Relaxed structures: YAlC

Films of YAlC with (110) faces were cut to different thicknesses. Each has the bulk's composition, and bare surfaces. The in-plane lattice was held at the bulk's, and all atoms relaxed.

The (110) surface of YAlC (Cmcm), 6.5 Å film, relaxed in r2SCAN:
12
Lattice="5.0482 0 0 0 5.9662 0 0 0 18.374" pbc="T T F"
Y 1.262 1.598 6.469
C 3.786 1.538 6.553
Al 3.786 0.146 7.924
Al 1.262 4.781 7.973
Y 3.786 2.943 8.364
C 1.262 2.903 8.465
C 3.786 1.096 9.909
Y 1.262 1.056 10.01
Al 3.786 5.184 10.401
Al 1.262 3.853 10.45
C 1.262 2.461 11.821
Y 3.786 2.401 11.905

The (110) surface of YAlC (Cmcm), 6.5 Å film, relaxed in PBEsol:
12
Lattice="5.0002 0 0 0 5.8995 0 0 0 18.374" pbc="T T F"
Y 1.25 1.606 6.48
C 3.75 1.559 6.56
Al 3.75 0.154 7.934
Al 1.25 4.734 7.935
Y 3.75 2.925 8.383
C 1.25 2.86 8.474
C 3.75 1.094 9.9
Y 1.25 1.029 9.991
Al 1.25 3.801 10.44
Al 3.75 5.12 10.439
C 1.25 2.396 11.814
Y 3.75 2.349 11.894

The (110) surface of YAlC (Cmcm), 9.7 Å film, relaxed in r2SCAN:
18
Lattice="5.0482 0 0 0 5.9662 0 0 0 21.6197" pbc="T T F"
Y 1.262 1.707 6.412
C 3.786 1.711 6.562
Al 1.262 4.721 7.619
Al 3.786 0.183 7.803
Y 3.786 3.004 8.466
C 1.262 3.013 8.577
Y 1.262 0.915 9.811
C 3.786 0.863 9.772
Al 1.262 3.729 10.556
Al 3.786 5.253 11.064
Y 3.786 2.101 11.809
C 1.262 2.153 11.847
C 3.786 0.003 13.043
Y 1.262 0.012 13.154
Al 1.262 2.833 13.817
Al 3.786 4.261 14.001
C 1.262 1.305 15.058
Y 3.786 1.309 15.207

The (110) surface of YAlC (Cmcm), 9.7 Å film, relaxed in PBEsol:
18
Lattice="5.0002 0 0 0 5.8995 0 0 0 21.6197" pbc="T T F"
Y 1.25 1.72 6.437
C 3.75 1.736 6.583
Al 1.25 4.681 7.605
Al 3.75 0.196 7.822
Y 3.75 2.988 8.505
C 1.25 2.971 8.58
Y 1.25 0.897 9.807
C 3.75 0.884 9.78
Al 1.25 3.686 10.554
Al 3.75 5.196 11.065
C 1.25 2.098 11.839
Y 3.75 2.085 11.813
C 3.75 0.011 13.039
Y 1.25 5.893 13.114
Al 1.25 2.787 13.798
Al 3.75 4.201 14.015
C 1.25 1.246 15.036
Y 3.75 1.262 15.183

The (110) surface of YAlC (Cmcm), 13.0 Å film, relaxed in r2SCAN:
24
Lattice="5.0482 0 0 0 5.9662 0 0 0 24.8653" pbc="T T F"
Y 1.262 1.693 6.399
C 3.786 1.696 6.545
Al 1.262 4.712 7.617
Al 3.786 0.183 7.814
Y 3.786 2.992 8.461
C 1.262 2.989 8.561
Y 1.262 0.926 9.79
C 3.786 0.895 9.779
Al 1.262 3.723 10.518
Al 3.786 5.254 11.009
Y 3.786 2.129 11.855
C 1.262 2.157 11.878
C 3.786 5.841 12.987
Y 1.262 5.869 13.011
Al 1.262 2.745 13.857
Al 3.786 4.276 14.347
C 1.262 1.137 15.086
Y 3.786 1.106 15.075
C 3.786 5.009 16.304
Y 1.262 5.006 16.404
Al 1.262 1.849 17.051
Al 3.786 3.287 17.249
C 1.262 0.336 18.321
Y 3.786 0.339 18.466

The (110) surface of YAlC (Cmcm), 13.0 Å film, relaxed in PBEsol:
24
Lattice="5.0002 0 0 0 5.8995 0 0 0 24.8653" pbc="T T F"
Y 1.25 1.713 6.438
C 3.75 1.731 6.576
Al 1.25 4.679 7.614
Al 3.75 0.205 7.844
Y 3.75 2.988 8.508
C 1.25 2.952 8.575
Y 1.25 0.915 9.801
C 3.75 0.927 9.799
Al 1.25 3.688 10.525
Al 3.75 5.201 11.01
C 1.25 2.119 11.879
Y 3.75 2.114 11.869
Y 1.25 5.795 12.996
C 3.75 5.79 12.986
Al 1.25 2.708 13.855
Al 3.75 4.221 14.341
C 1.25 1.082 15.066
Y 3.75 1.094 15.064
C 3.75 4.957 16.29
Y 1.25 4.921 16.357
Al 1.25 1.805 17.021
Al 3.75 3.23 17.252
C 1.25 0.279 18.29
Y 3.75 0.296 18.428

The (110) surface of YAlC (Cmcm), 16.2 Å film, relaxed in r2SCAN:
30
Lattice="5.0482 0 0 0 5.9662 0 0 0 28.111" pbc="T T F"
Y 1.262 1.696 6.38
C 3.786 1.707 6.535
Al 1.262 4.702 7.574
Al 3.786 0.183 7.794
Y 3.786 2.993 8.453
C 1.262 2.997 8.561
Y 1.262 0.912 9.771
C 3.786 0.885 9.759
Al 1.262 3.709 10.519
Al 3.786 5.256 11.01
Y 3.786 2.114 11.845
C 1.262 2.123 11.864
Y 1.262 5.883 12.987
C 3.786 5.866 12.991
Al 1.262 2.738 13.825
Al 3.786 4.277 14.286
C 1.262 1.149 15.12
Y 3.786 1.132 15.124
C 3.786 4.892 16.247
Y 1.262 4.901 16.266
Al 1.262 1.759 17.101
Al 3.786 3.307 17.592
Y 3.786 0.137 18.34
C 1.262 0.163 18.352
C 3.786 4.018 19.55
Y 1.262 4.023 19.658
Al 1.262 0.866 20.317
Al 3.786 2.313 20.537
C 1.262 5.309 21.576
Y 3.786 5.319 21.731

The (110) surface of YAlC (Cmcm), 16.2 Å film, relaxed in PBEsol:
30
Lattice="5.0002 0 0 0 5.8995 0 0 0 28.111" pbc="T T F"
Y 1.25 1.717 6.429
C 3.75 1.741 6.577
Al 1.25 4.673 7.587
Al 3.75 0.205 7.834
Y 3.75 2.989 8.509
C 1.25 2.96 8.579
Y 1.25 0.905 9.793
C 3.75 0.919 9.788
Al 1.25 3.679 10.532
Al 3.75 5.206 11.023
C 1.25 2.09 11.871
Y 3.75 2.106 11.866
Y 1.25 5.813 12.988
C 3.75 5.825 13.001
Al 1.25 2.709 13.827
Al 3.75 4.228 14.284
C 1.25 1.112 15.11
Y 3.75 1.124 15.123
Y 1.25 4.831 16.245
C 3.75 4.847 16.24
Al 1.25 1.731 17.088
Al 3.75 3.258 17.579
C 1.25 0.118 18.323
Y 3.75 0.133 18.318
C 3.75 3.976 19.532
Y 1.25 3.947 19.602
Al 1.25 0.832 20.277
Al 3.75 2.263 20.524
C 1.25 5.196 21.533
Y 3.75 5.22 21.682
